Relaxed crystal structures

Pd4AlSb (Pnma), relaxed in r2SCAN:
{"group": "Pnma", "cell": {"a": 6.897, "b": 3.611, "c": 15.541}, "sites": [["Pd", "4c", -0.0003, 0.25, 0.0663], ["Pd", "4c", 0.0641, 0.25, 0.7932], ["Pd", "4c", 0.1209, 0.25, 0.3474], ["Pd", "4c", 0.1326, 0.25, 0.55], ["Al", "4c", 0.254, 0.25, 0.9445], ["Sb", "4c", 0.2518, 0.25, 0.1871]]}

Pd4GeSb (Pnma), relaxed in r2SCAN:
{"group": "Pnma", "cell": {"a": 6.88, "b": 3.51, "c": 16.234}, "sites": [["Pd", "4c", 0.0115, 0.25, 0.067], ["Pd", "4c", 0.0559, 0.25, 0.7926], ["Pd", "4c", 0.1287, 0.25, 0.5489], ["Pd", "4c", 0.1249, 0.25, 0.3456], ["Ge", "4c", 0.2511, 0.25, 0.944], ["Sb", "4c", 0.2554, 0.25, 0.1891]]}

Pd4SiAs (Pnma), relaxed in r2SCAN:
{"group": "Pnma", "cell": {"a": 6.52, "b": 3.522, "c": 15.562}, "sites": [["Pd", "4c", 0.0077, 0.25, 0.0692], ["Pd", "4c", 0.0711, 0.25, 0.7897], ["Pd", "4c", 0.106, 0.25, 0.3467], ["Pd", "4c", 0.1373, 0.25, 0.5434], ["Si", "4c", 0.2539, 0.25, 0.9414], ["As", "4c", 0.2392, 0.25, 0.1931]]}

Pd4GeSi (Pnma), relaxed in r2SCAN:
{"group": "Pnma", "cell": {"a": 6.539, "b": 3.516, "c": 15.275}, "sites": [["Pd", "4c", 0.0095, 0.25, 0.0688], ["Pd", "4c", 0.0675, 0.25, 0.7882], ["Pd", "4c", 0.1109, 0.25, 0.3458], ["Pd", "4c", 0.1371, 0.25, 0.5473], ["Ge", "4c", 0.2447, 0.25, 0.1914], ["Si", "4c", 0.2524, 0.25, 0.9405]]}

Pd4GaGe (Pnma), relaxed in r2SCAN:
{"group": "Pnma", "cell": {"a": 6.706, "b": 3.69, "c": 14.63}, "sites": [["Pd", "4c", 0.0004, 0.25, 0.0718], ["Pd", "4c", 0.0812, 0.25, 0.7808], ["Pd", "4c", 0.109, 0.25, 0.3449], ["Pd", "4c", 0.1516, 0.25, 0.5641], ["Ga", "4c", 0.2624, 0.25, 0.9442], ["Ge", "4c", 0.2467, 0.25, 0.1898]]}

Pd4SiSb (Pnma), relaxed in r2SCAN:
{"group": "Pnma", "cell": {"a": 6.762, "b": 3.513, "c": 16.107}, "sites": [["Pd", "4c", 0.0014, 0.25, 0.0653], ["Pd", "4c", 0.0685, 0.25, 0.796], ["Pd", "4c", 0.1339, 0.25, 0.542], ["Pd", "4c", 0.1195, 0.25, 0.3527], ["Si", "4c", 0.2517, 0.25, 0.9448], ["Sb", "4c", 0.2465, 0.25, 0.1907]]}
